Relaxed structures from a DFT study of an adlayer of atomic I on Si-terminated HfSi(210) (axes b < c < a)

They can include metastable forms and reference structures, such as a clean host or a free molecule. Learned potentials proposed many of the starting structures, and made any amorphous part.

A slab (Hf24I5Si24), relaxed in rev-vdW-DF2 with the first 20 atoms held:
53
Lattice="11.48 0 0 -4.7718 9.3161 0 0 0 22.5" pbc="T T F"
Si 0.788 1.233 6
Si 4.815 4.577 6
Si -1.598 5.891 6
Si 2.429 9.235 6
Hf 9.566 1.217 6.156
Hf 3.223 2.393 6.156
Hf 7.18 5.875 6.156
Hf 0.837 7.051 6.156
Hf 6.514 2.595 6.669
Hf 0.172 3.771 6.669
Hf 4.129 7.253 6.669
Hf -2.214 8.428 6.669
Si 4.923 0.411 6.825
Si 8.95 3.754 6.825
Si 2.537 5.069 6.825
Si 6.564 8.412 6.825
Si 2.329 3.303 8.543
Si 7.395 4.618 8.543
Si -0.057 7.961 8.543
Si 5.009 9.276 8.543
Hf 0.739 1.115 8.744
Hf 4.699 4.64 8.705
Hf -1.642 5.774 8.74
Hf 2.304 9.3 8.721
Hf 4.031 1.358 9.185
Hf 9.198 2.482 9.219
Hf 1.64 6.004 9.189
Hf 6.818 7.15 9.228
Si 6.472 2.519 9.399
Si 0.069 3.781 9.39
Si 4.083 7.177 9.357
Si -2.296 8.441 9.402
Si 4.912 3.358 11.146
Si 2.58 7.984 11.117
Hf 2.24 3.41 11.162
Si -0.094 2.066 11.277
Hf 7.396 4.543 11.281
Si -2.447 6.737 11.279
Hf -0.104 8.078 11.269
Hf 5.009 9.175 11.271
Hf 4.374 5.934 11.717
Hf 6.716 1.266 11.805
Hf 1.608 0.086 11.859
Si 3.922 1.37 11.92
Hf -0.765 4.73 11.857
Si 9.149 2.452 11.982
Si 1.665 5.92 11.978
Si 6.804 7.128 11.972
I 6.688 3.458 13.963
I 4.607 7.733 14.006
I 0.899 8.863 14.014
I 1.524 0.197 14.602
I -0.805 4.799 14.598

A slab (Hf24I6Si24), relaxed in rev-vdW-DF2 with the first 20 atoms held:
54
Lattice="11.48 0 0 -4.7718 9.3161 0 0 0 22.5" pbc="T T F"
Si 0.788 1.233 6
Si 4.815 4.577 6
Si -1.598 5.891 6
Si 2.429 9.235 6
Hf 9.566 1.217 6.156
Hf 3.223 2.393 6.156
Hf 7.18 5.875 6.156
Hf 0.837 7.051 6.156
Hf 6.514 2.595 6.669
Hf 0.172 3.771 6.669
Hf 4.129 7.253 6.669
Hf -2.214 8.428 6.669
Si 4.923 0.411 6.825
Si 8.95 3.754 6.825
Si 2.537 5.069 6.825
Si 6.564 8.412 6.825
Si 2.329 3.303 8.543
Si 7.395 4.618 8.543
Si -0.057 7.961 8.543
Si 5.009 9.276 8.543
Hf 0.743 1.119 8.739
Hf 4.692 4.64 8.707
Hf -1.643 5.777 8.739
Hf 2.306 9.298 8.707
Hf 4.028 1.357 9.159
Hf 9.196 2.494 9.24
Hf 1.642 6.015 9.159
Hf 6.81 7.152 9.239
Si 6.472 2.514 9.389
Si 0.079 3.784 9.396
Si 4.086 7.172 9.389
Si -2.307 8.442 9.396
Si 4.961 3.344 11.108
Si 2.575 8.002 11.108
Hf 2.263 3.427 11.246
Hf -0.123 8.085 11.247
Si -0.076 2.084 11.277
Hf 7.397 4.551 11.276
Si -2.462 6.742 11.277
Hf 5.011 9.209 11.276
Hf 1.606 0.08 11.849
Hf 6.712 1.25 11.797
Hf -0.78 4.738 11.849
Hf 4.326 5.908 11.797
Si 3.947 1.344 11.878
Si 1.562 6.002 11.878
Si 9.161 2.462 11.995
Si 6.775 7.12 11.995
I 7.001 3.267 13.965
I 3.255 4.201 14.011
I 4.615 7.924 13.965
I 0.87 8.859 14.01
I 1.573 0.218 14.589
I -0.813 4.875 14.589

A slab (Hf24I6Si24), relaxed in rev-vdW-DF2 with the first 20 atoms held:
54
Lattice="11.48 0 0 -4.7718 9.3161 0 0 0 22.5" pbc="T T F"
Si 0.788 1.233 6
Si 4.815 4.577 6
Si -1.598 5.891 6
Si 2.429 9.235 6
Hf 9.566 1.217 6.156
Hf 3.223 2.393 6.156
Hf 7.18 5.875 6.156
Hf 0.837 7.051 6.156
Hf 6.514 2.595 6.669
Hf 0.172 3.771 6.669
Hf 4.129 7.253 6.669
Hf -2.214 8.428 6.669
Si 4.923 0.411 6.825
Si 8.95 3.754 6.825
Si 2.537 5.069 6.825
Si 6.564 8.412 6.825
Si 2.329 3.303 8.543
Si 7.395 4.618 8.543
Si -0.057 7.961 8.543
Si 5.009 9.276 8.543
Hf -1.648 5.786 8.741
Hf 2.318 9.294 8.702
Hf 0.734 1.131 8.752
Hf 4.695 4.623 8.752
Hf 4.036 1.358 9.182
Hf 9.207 2.489 9.213
Hf 1.65 6.021 9.187
Hf 6.804 7.114 9.215
Si 6.486 2.519 9.402
Si 0.082 3.796 9.4
Si 4.098 7.166 9.419
Si -2.325 8.451 9.389
Si 2.519 8.019 11.126
Si 5.015 3.335 11.2
Hf 7.434 4.534 11.181
Hf -0.135 8.094 11.162
Si -0.123 2.128 11.309
Hf 2.285 3.415 11.251
Si -2.459 6.782 11.256
Hf 4.969 9.24 11.272
Hf 1.634 0.169 11.828
Hf -0.798 4.785 11.847
Si 4.025 1.294 11.946
Hf 6.746 1.259 11.912
Hf 4.352 5.943 11.896
Si 1.538 6.052 11.919
Si 6.753 7.349 11.905
Si 9.081 2.554 11.973
I 6.679 5.512 13.855
I 4.097 8.274 13.931
I 3.059 4.24 14.026
I 1.644 0.165 14.582
I 6.312 1.747 14.63
I -0.948 4.935 14.593

A slab (Hf24I6Si24), relaxed in rev-vdW-DF2 with the first 20 atoms held:
54
Lattice="11.48 0 0 -4.7718 9.3161 0 0 0 22.5" pbc="T T F"
Si 0.788 1.233 6
Si 4.815 4.577 6
Si -1.598 5.891 6
Si 2.429 9.235 6
Hf 9.566 1.217 6.156
Hf 3.223 2.393 6.156
Hf 7.18 5.875 6.156
Hf 0.837 7.051 6.156
Hf 6.514 2.595 6.669
Hf 0.172 3.771 6.669
Hf 4.129 7.253 6.669
Hf -2.214 8.428 6.669
Si 4.923 0.411 6.825
Si 8.95 3.754 6.825
Si 2.537 5.069 6.825
Si 6.564 8.412 6.825
Si 2.329 3.303 8.543
Si 7.395 4.618 8.543
Si -0.057 7.961 8.543
Si 5.009 9.276 8.543
Hf 0.754 1.109 8.729
Hf 4.701 4.615 8.703
Hf -1.648 5.78 8.744
Hf 2.315 9.271 8.75
Hf 4.01 1.363 9.174
Hf 9.192 2.481 9.214
Hf 1.646 6.01 9.185
Hf 6.828 7.146 9.21
Si 6.469 2.495 9.41
Si 0.075 3.794 9.372
Si 4.095 7.171 9.387
Si -2.296 8.447 9.423
Si -0.104 2.125 11.156
Si 4.96 3.347 11.158
Hf 2.254 3.391 11.164
Si 2.663 7.959 11.23
Hf 5.061 9.197 11.245
Hf 7.425 4.512 11.263
Hf -0.078 8.006 11.26
Si -2.472 6.742 11.354
Hf 1.573 0.122 11.832
Hf 6.788 1.219 11.804
Hf -0.771 4.732 11.847
Hf 4.342 5.867 11.832
Si 4.069 1.206 11.86
Si 1.631 5.883 11.938
Si 6.718 7.051 11.909
Si 9.182 2.48 11.978
I 2.63 2.181 13.886
I 6.987 3.231 13.98
I 1.041 8.749 14.044
I 6.344 9.222 14.043
I -0.674 4.756 14.608
I 4.142 5.879 14.59

A slab (Hf24I6Si24), relaxed in rev-vdW-DF2 with the first 20 atoms held:
54
Lattice="11.48 0 0 -4.7718 9.3161 0 0 0 22.5" pbc="T T F"
Si 0.788 1.233 6
Si 4.815 4.577 6
Si -1.598 5.891 6
Si 2.429 9.235 6
Hf 9.566 1.217 6.156
Hf 3.223 2.393 6.156
Hf 7.18 5.875 6.156
Hf 0.837 7.051 6.156
Hf 6.514 2.595 6.669
Hf 0.172 3.771 6.669
Hf 4.129 7.253 6.669
Hf -2.214 8.428 6.669
Si 4.923 0.411 6.825
Si 8.95 3.754 6.825
Si 2.537 5.069 6.825
Si 6.564 8.412 6.825
Si 2.329 3.303 8.543
Si 7.395 4.618 8.543
Si -0.057 7.961 8.543
Si 5.009 9.276 8.543
Hf 0.759 1.118 8.7
Hf 4.699 4.601 8.748
Hf -1.639 5.767 8.746
Hf 2.308 9.268 8.739
Hf 4.048 1.356 9.213
Hf 9.192 2.481 9.183
Hf 1.626 6.022 9.212
Hf 6.81 7.144 9.182
Si -2.309 8.448 9.347
Si 6.471 2.513 9.404
Si 0.068 3.811 9.413
Si 4.082 7.164 9.395
Si -0.165 2.072 11.093
Si -2.497 6.778 11.196
Hf -0.131 8.061 11.188
Hf 5.064 9.162 11.231
Hf 2.241 3.295 11.28
Si 4.984 3.294 11.307
Hf 7.44 4.502 11.258
Si 2.639 8.012 11.256
Hf 1.582 0.106 11.674
Hf 6.75 1.216 11.842
Hf 4.39 5.859 11.823
Si 9.14 2.406 11.918
Hf -0.79 4.718 11.92
Si 1.746 5.854 11.895
Si 6.731 7.075 11.884
Si 3.971 1.207 12.011
I 0.202 6.919 13.867
I 1.017 3.287 14
I 6.611 8.996 14.023
I 8.544 4.732 14.055
I 6.817 1.034 14.595
I 4.398 5.657 14.57

A slab (Hf24I7Si24), relaxed in rev-vdW-DF2 with the first 20 atoms held:
55
Lattice="11.48 0 0 -4.7718 9.3161 0 0 0 22.5" pbc="T T F"
Si 0.788 1.233 6
Si 4.815 4.577 6
Si -1.598 5.891 6
Si 2.429 9.235 6
Hf 9.566 1.217 6.156
Hf 3.223 2.393 6.156
Hf 7.18 5.875 6.156
Hf 0.837 7.051 6.156
Hf 6.514 2.595 6.669
Hf 0.172 3.771 6.669
Hf 4.129 7.253 6.669
Hf -2.214 8.428 6.669
Si 4.923 0.411 6.825
Si 8.95 3.754 6.825
Si 2.537 5.069 6.825
Si 6.564 8.412 6.825
Si 2.329 3.303 8.543
Si 7.395 4.618 8.543
Si -0.057 7.961 8.543
Si 5.009 9.276 8.543
Hf 0.741 1.129 8.745
Hf 4.701 4.617 8.745
Hf -1.64 5.775 8.738
Hf 2.318 9.281 8.705
Hf 4.033 1.361 9.183
Hf 9.207 2.489 9.215
Hf 1.629 6.025 9.168
Hf 6.802 7.112 9.213
Si 6.49 2.513 9.394
Si 0.082 3.797 9.417
Si 4.095 7.149 9.431
Si -2.314 8.45 9.374
Si 2.545 8.026 11.131
Si 5.023 3.321 11.195
Hf 7.45 4.52 11.173
Si -2.463 6.768 11.212
Hf -0.132 8.095 11.162
Si -0.111 2.092 11.274
Hf 2.291 3.374 11.26
Hf 4.983 9.22 11.269
Hf 1.644 0.153 11.811
Hf 6.743 1.255 11.877
Hf -0.767 4.773 11.863
Si 1.684 5.922 11.857
Hf 4.395 5.918 11.932
Si 6.772 7.342 11.902
Si 4.035 1.269 11.951
Si 9.096 2.515 12.032
I 6.744 5.482 13.867
I 0.124 6.955 13.873
I 4.162 8.214 13.957
I 3.148 4.137 14.072
I -1.219 3.481 14.449
I 1.654 0.162 14.579
I 6.385 1.692 14.616

A slab (Hf24I7Si24), relaxed in rev-vdW-DF2 with the first 20 atoms held:
55
Lattice="11.48 0 0 -4.7718 9.3161 0 0 0 22.5" pbc="T T F"
Si 0.788 1.233 6
Si 4.815 4.577 6
Si -1.598 5.891 6
Si 2.429 9.235 6
Hf 9.566 1.217 6.156
Hf 3.223 2.393 6.156
Hf 7.18 5.875 6.156
Hf 0.837 7.051 6.156
Hf 6.514 2.595 6.669
Hf 0.172 3.771 6.669
Hf 4.129 7.253 6.669
Hf -2.214 8.428 6.669
Si 4.923 0.411 6.825
Si 8.95 3.754 6.825
Si 2.537 5.069 6.825
Si 6.564 8.412 6.825
Si 2.329 3.303 8.543
Si 7.395 4.618 8.543
Si -0.057 7.961 8.543
Si 5.009 9.276 8.543
Hf 0.75 1.108 8.738
Hf 4.698 4.612 8.696
Hf -1.623 5.771 8.711
Hf 2.31 9.277 8.755
Hf 4.012 1.366 9.184
Hf 9.193 2.481 9.194
Hf 1.653 6.003 9.191
Hf 6.824 7.149 9.177
Si 6.466 2.498 9.39
Si 0.077 3.793 9.386
Si 4.091 7.165 9.367
Si -2.304 8.467 9.435
Si 4.972 3.365 11.145
Si -2.53 6.675 11.126
Si -0.086 2.116 11.161
Hf 2.261 3.394 11.167
Hf 7.42 4.505 11.24
Si 2.657 7.936 11.188
Hf 5.054 9.195 11.263
Hf -0.095 7.988 11.454
Hf 6.81 1.239 11.784
Hf 4.359 5.878 11.801
Hf 1.598 0.071 11.911
Si 4.101 1.25 11.882
Si 9.191 2.498 11.944
Hf -0.759 4.736 11.891
Si 6.735 7.05 11.892
Si 1.64 5.871 11.969
I 2.638 2.241 13.87
I 7.031 3.318 13.95
I 10.917 0.067 14.041
I -1.788 7.723 13.967
I 1.618 8.911 14.111
I -0.497 4.178 14.623
I 4.178 5.861 14.565

A slab (Hf24I7Si24), relaxed in rev-vdW-DF2 with the first 20 atoms held:
55
Lattice="11.48 0 0 -4.7718 9.3161 0 0 0 22.5" pbc="T T F"
Si 0.788 1.233 6
Si 4.815 4.577 6
Si -1.598 5.891 6
Si 2.429 9.235 6
Hf 9.566 1.217 6.156
Hf 3.223 2.393 6.156
Hf 7.18 5.875 6.156
Hf 0.837 7.051 6.156
Hf 6.514 2.595 6.669
Hf 0.172 3.771 6.669
Hf 4.129 7.253 6.669
Hf -2.214 8.428 6.669
Si 4.923 0.411 6.825
Si 8.95 3.754 6.825
Si 2.537 5.069 6.825
Si 6.564 8.412 6.825
Si 2.329 3.303 8.543
Si 7.395 4.618 8.543
Si -0.057 7.961 8.543
Si 5.009 9.276 8.543
Hf 0.744 1.121 8.749
Hf 4.704 4.616 8.709
Hf -1.639 5.777 8.747
Hf 2.319 9.27 8.739
Hf 4.012 1.353 9.202
Hf 9.196 2.456 9.178
Hf 1.637 6.015 9.212
Hf 6.821 7.146 9.212
Si 6.475 2.498 9.38
Si 0.082 3.796 9.422
Si 4.097 7.163 9.397
Si -2.309 8.451 9.406
Si 4.937 3.329 11.128
Hf 2.257 3.352 11.195
Si -2.512 6.718 11.245
Hf -0.118 8.023 11.195
Si 2.61 7.984 11.2
Hf 5.045 9.172 11.197
Si -0.08 2.06 11.259
Hf 7.377 4.527 11.261
Hf 6.843 1.304 11.792
Si 9.181 2.637 11.848
Hf 4.392 5.89 11.846
Hf 1.642 0.092 11.865
Si 4.168 1.173 11.945
Si 1.735 5.83 11.927
Hf -0.73 4.771 11.957
Si 6.712 7.165 12.035
I 8.732 0.439 13.896
I 2.563 2.229 13.903
I 6.572 3.494 13.938
I 0.138 7.119 13.93
I -3.675 8.128 14.446
I -0.808 3.701 14.616
I 4.025 6.174 14.619

A slab (Hf24I8Si24), relaxed in rev-vdW-DF2 with the first 20 atoms held:
56
Lattice="11.48 0 0 -4.7718 9.3161 0 0 0 22.5" pbc="T T F"
Si 0.788 1.233 6
Si 4.815 4.577 6
Si -1.598 5.891 6
Si 2.429 9.235 6
Hf 9.566 1.217 6.156
Hf 3.223 2.393 6.156
Hf 7.18 5.875 6.156
Hf 0.837 7.051 6.156
Hf 6.514 2.595 6.669
Hf 0.172 3.771 6.669
Hf 4.129 7.253 6.669
Hf -2.214 8.428 6.669
Si 4.923 0.411 6.825
Si 8.95 3.754 6.825
Si 2.537 5.069 6.825
Si 6.564 8.412 6.825
Si 2.329 3.303 8.543
Si 7.395 4.618 8.543
Si -0.057 7.961 8.543
Si 5.009 9.276 8.543
Hf 0.743 1.138 8.745
Hf 4.712 4.603 8.74
Hf -1.642 5.796 8.744
Hf 2.326 9.261 8.74
Hf 4.015 1.366 9.22
Hf 9.195 2.458 9.218
Hf 1.629 6.024 9.219
Hf 6.809 7.117 9.217
Si 6.489 2.486 9.422
Si 0.067 3.814 9.418
Si 4.103 7.144 9.423
Si -2.318 8.472 9.418
Si -0.094 2.103 11.227
Hf 2.275 3.4 11.18
Si 5.003 3.351 11.225
Hf 7.44 4.526 11.187
Si -2.48 6.761 11.226
Si 2.617 8.01 11.226
Hf -0.111 8.058 11.181
Hf 5.053 9.184 11.187
Si 4.122 1.204 11.935
Si 9.123 2.647 11.925
Si 1.736 5.863 11.934
Si 6.737 7.305 11.924
Hf 1.648 0.129 11.955
Hf 6.809 1.261 11.963
Hf -0.737 4.787 11.957
Hf 4.423 5.919 11.964
I 2.418 2.45 13.849
I 0.027 7.109 13.849
I 9.139 0.514 13.855
I 6.753 5.169 13.857
I 5.945 1.704 14.69
I -0.869 3.813 14.678
I 3.56 6.365 14.69
I -3.264 8.472 14.676

A slab (Hf24I8Si24), relaxed in rev-vdW-DF2 with the first 20 atoms held:
56
Lattice="11.48 0 0 -4.7718 9.3161 0 0 0 22.5" pbc="T T F"
Si 0.788 1.233 6
Si 4.815 4.577 6
Si -1.598 5.891 6
Si 2.429 9.235 6
Hf 9.566 1.217 6.156
Hf 3.223 2.393 6.156
Hf 7.18 5.875 6.156
Hf 0.837 7.051 6.156
Hf 6.514 2.595 6.669
Hf 0.172 3.771 6.669
Hf 4.129 7.253 6.669
Hf -2.214 8.428 6.669
Si 4.923 0.411 6.825
Si 8.95 3.754 6.825
Si 2.537 5.069 6.825
Si 6.564 8.412 6.825
Si 2.329 3.303 8.543
Si 7.395 4.618 8.543
Si -0.057 7.961 8.543
Si 5.009 9.276 8.543
Hf 0.753 1.133 8.73
Hf 4.705 4.616 8.745
Hf 2.318 9.275 8.73
Hf -1.646 5.792 8.76
Hf 4.038 1.36 9.198
Hf 9.189 2.462 9.2
Hf 1.625 6.025 9.197
Hf 6.815 7.122 9.234
Si 6.481 2.505 9.392
Si 4.096 7.165 9.407
Si -2.307 8.465 9.426
Si 0.064 3.817 9.456
Si -0.138 2.064 11.165
Hf 2.283 3.345 11.232
Si 4.974 3.343 11.224
Hf 7.42 4.541 11.17
Si 2.618 8.035 11.198
Hf -0.097 8.066 11.159
Hf 5.021 9.187 11.18
Si -2.459 6.755 11.27
Hf 6.8 1.264 11.838
Hf 1.644 0.149 11.938
Si 9.124 2.667 11.944
Si 1.759 5.88 11.874
Hf 4.407 5.947 11.918
Si 6.732 7.349 11.934
Si 4.069 1.243 12.001
Hf -0.718 4.759 12.108
I 6.73 5.29 13.797
I 0.208 7.027 13.82
I 9.035 0.709 13.856
I 1.359 2.92 13.915
I 5.466 1.692 14.436
I 3.646 6.505 14.675
I -2.908 8.673 14.652
I -1.751 4.329 14.972

A slab (Hf24I9Si24), relaxed in rev-vdW-DF2 with the first 20 atoms held:
57
Lattice="11.48 0 0 -4.7718 9.3161 0 0 0 22.5" pbc="T T F"
Si 0.788 1.233 6
Si 4.815 4.577 6
Si -1.598 5.891 6
Si 2.429 9.235 6
Hf 9.566 1.217 6.156
Hf 3.223 2.393 6.156
Hf 7.18 5.875 6.156
Hf 0.837 7.051 6.156
Hf 6.514 2.595 6.669
Hf 0.172 3.771 6.669
Hf 4.129 7.253 6.669
Hf -2.214 8.428 6.669
Si 4.923 0.411 6.825
Si 8.95 3.754 6.825
Si 2.537 5.069 6.825
Si 6.564 8.412 6.825
Si 2.329 3.303 8.543
Si 7.395 4.618 8.543
Si -0.057 7.961 8.543
Si 5.009 9.276 8.543
Hf 0.77 1.107 8.71
Hf 4.694 4.616 8.745
Hf -1.639 5.777 8.742
Hf 2.305 9.288 8.713
Hf 4.042 1.354 9.223
Hf 9.167 2.48 9.169
Hf 1.648 5.996 9.197
Hf 6.816 7.114 9.21
Si 6.474 2.509 9.409
Si 0.062 3.795 9.391
Si 4.096 7.151 9.36
Si -2.307 8.452 9.428
Si -0.223 2.042 11.024
Hf 7.454 4.544 11.146
Si 2.585 7.989 11.083
Si 5.003 3.356 11.218
Hf 4.98 9.197 11.226
Hf 2.229 3.388 11.349
Si -2.414 6.755 11.254
Hf -0.114 8.087 11.264
Hf 4.443 6.007 11.814
Hf 1.619 0.195 11.902
Hf 6.732 1.218 11.916
Hf -0.782 4.69 11.885
Si 1.575 6.002 11.932
Si 6.816 7.354 11.889
Si 3.987 1.367 11.976
Si 9.058 2.543 12.025
I 0.649 2.468 13.736
I 6.689 5.527 13.784
I 4.503 8.41 13.957
I 0.769 8.663 13.973
I 2.957 4.979 14.052
I 7.67 2.256 14.51
I -1.122 5.418 14.601
I -2.858 8.782 14.64
I 4.453 3.209 16.118

A slab (Hf24I9Si24), relaxed in rev-vdW-DF2 with the first 20 atoms held:
57
Lattice="11.48 0 0 -4.7718 9.3161 0 0 0 22.5" pbc="T T F"
Si 0.788 1.233 6
Si 4.815 4.577 6
Si -1.598 5.891 6
Si 2.429 9.235 6
Hf 9.566 1.217 6.156
Hf 3.223 2.393 6.156
Hf 7.18 5.875 6.156
Hf 0.837 7.051 6.156
Hf 6.514 2.595 6.669
Hf 0.172 3.771 6.669
Hf 4.129 7.253 6.669
Hf -2.214 8.428 6.669
Si 4.923 0.411 6.825
Si 8.95 3.754 6.825
Si 2.537 5.069 6.825
Si 6.564 8.412 6.825
Si 2.329 3.303 8.543
Si 7.395 4.618 8.543
Si -0.057 7.961 8.543
Si 5.009 9.276 8.543
Hf 0.754 1.12 8.725
Hf 4.703 4.612 8.723
Hf 2.304 9.28 8.733
Hf -1.647 5.791 8.76
Hf 4.042 1.358 9.194
Hf 9.164 2.464 9.207
Hf 1.657 6.007 9.207
Hf 6.817 7.125 9.225
Si 6.479 2.502 9.437
Si 0.05 3.813 9.404
Si 4.095 7.164 9.354
Si -2.308 8.458 9.441
Si -0.199 2.074 11.086
Si 2.621 8 11.146
Si 4.983 3.347 11.216
Hf 2.271 3.367 11.201
Hf 7.405 4.583 11.174
Hf 4.986 9.204 11.197
Si -2.442 6.784 11.299
Hf -0.097 8.074 11.269
Hf 4.422 5.929 11.75
Hf 1.601 0.215 11.939
Si 3.986 1.336 11.917
Hf -0.752 4.742 11.922
Si 6.731 7.378 11.93
Hf 6.702 1.241 12.033
Si 9.046 2.666 11.981
Si 1.633 5.952 11.96
I 1.039 2.796 13.757
I 6.653 5.54 13.793
I 9.131 0.705 13.927
I 0.721 8.528 13.981
I 3.076 5.943 14.269
I -1.219 5.404 14.635
I 5.845 2.509 14.685
I -2.977 8.831 14.661
I 4.667 7.45 16.526

A slab (Hf24I9Si24), relaxed in rev-vdW-DF2 with the first 20 atoms held:
57
Lattice="11.48 0 0 -4.7718 9.3161 0 0 0 22.5" pbc="T T F"
Si 0.788 1.233 6
Si 4.815 4.577 6
Si -1.598 5.891 6
Si 2.429 9.235 6
Hf 9.566 1.217 6.156
Hf 3.223 2.393 6.156
Hf 7.18 5.875 6.156
Hf 0.837 7.051 6.156
Hf 6.514 2.595 6.669
Hf 0.172 3.771 6.669
Hf 4.129 7.253 6.669
Hf -2.214 8.428 6.669
Si 4.923 0.411 6.825
Si 8.95 3.754 6.825
Si 2.537 5.069 6.825
Si 6.564 8.412 6.825
Si 2.329 3.303 8.543
Si 7.395 4.618 8.543
Si -0.057 7.961 8.543
Si 5.009 9.276 8.543
Hf 0.754 1.115 8.735
Hf 4.694 4.625 8.724
Hf -1.614 5.765 8.719
Hf 2.314 9.265 8.734
Hf 4.024 1.353 9.18
Hf 9.209 2.457 9.206
Hf 1.657 6.009 9.227
Hf 6.78 7.133 9.174
Si 6.488 2.487 9.374
Si 0.082 3.785 9.418
Si 4.096 7.148 9.433
Si -2.314 8.445 9.384
Si -2.619 6.69 11.042
Si 4.992 3.362 11.105
Hf 7.399 4.507 11.235
Si 2.591 8.027 11.192
Hf 5.068 9.184 11.151
Si -0.01 2.068 11.254
Hf 2.28 3.433 11.259
Hf -0.156 8.034 11.258
Hf 6.82 1.324 11.837
Hf 1.63 0.016 11.871
Si 3.967 1.318 11.918
Si 9.228 2.619 11.893
Hf -0.79 4.796 11.861
Hf 4.323 5.905 12.049
Si 1.565 5.995 12.045
Si 6.677 7.203 12.051
I -1.596 7.144 13.704
I 9.104 0.71 13.814
I 3.389 3.731 13.93
I 7.081 3.689 13.956
I 5.317 0.561 14.183
I 2.304 6.867 14.474
I 1.315 0.729 14.594
I -0.46 4.023 14.6
I 5.85 6.789 14.649

A slab (Hf24I9Si24), relaxed in rev-vdW-DF2 with the first 20 atoms held:
57
Lattice="11.48 0 0 -4.7718 9.3161 0 0 0 22.5" pbc="T T F"
Si 0.788 1.233 6
Si 4.815 4.577 6
Si -1.598 5.891 6
Si 2.429 9.235 6
Hf 9.566 1.217 6.156
Hf 3.223 2.393 6.156
Hf 7.18 5.875 6.156
Hf 0.837 7.051 6.156
Hf 6.514 2.595 6.669
Hf 0.172 3.771 6.669
Hf 4.129 7.253 6.669
Hf -2.214 8.428 6.669
Si 4.923 0.411 6.825
Si 8.95 3.754 6.825
Si 2.537 5.069 6.825
Si 6.564 8.412 6.825
Si 2.329 3.303 8.543
Si 7.395 4.618 8.543
Si -0.057 7.961 8.543
Si 5.009 9.276 8.543
Hf 0.754 1.115 8.735
Hf 4.694 4.625 8.725
Hf -1.614 5.765 8.72
Hf 2.314 9.265 8.733
Hf 4.023 1.353 9.18
Hf 9.208 2.457 9.207
Hf 1.658 6.009 9.228
Hf 6.78 7.133 9.174
Si 6.488 2.486 9.376
Si 0.082 3.785 9.419
Si 4.096 7.148 9.433
Si -2.314 8.445 9.384
Si -2.619 6.69 11.043
Si 4.991 3.36 11.107
Hf 7.398 4.507 11.236
Si 2.59 8.028 11.192
Hf 5.067 9.184 11.151
Si -0.011 2.067 11.255
Hf 2.28 3.43 11.258
Hf -0.155 8.033 11.253
Hf 6.817 1.322 11.842
Hf 1.631 0.016 11.872
Si 3.971 1.315 11.92
Si 9.228 2.617 11.895
Hf -0.791 4.795 11.863
Hf 4.322 5.906 12.047
Si 1.564 5.992 12.043
Si 6.678 7.203 12.052
I -1.588 7.152 13.703
I 9.103 0.711 13.815
I 3.39 3.736 13.927
I 7.085 3.698 13.957
I 5.32 0.58 14.204
I 2.302 6.87 14.464
I 1.313 0.732 14.594
I -0.46 4.026 14.601
I 5.848 6.793 14.649
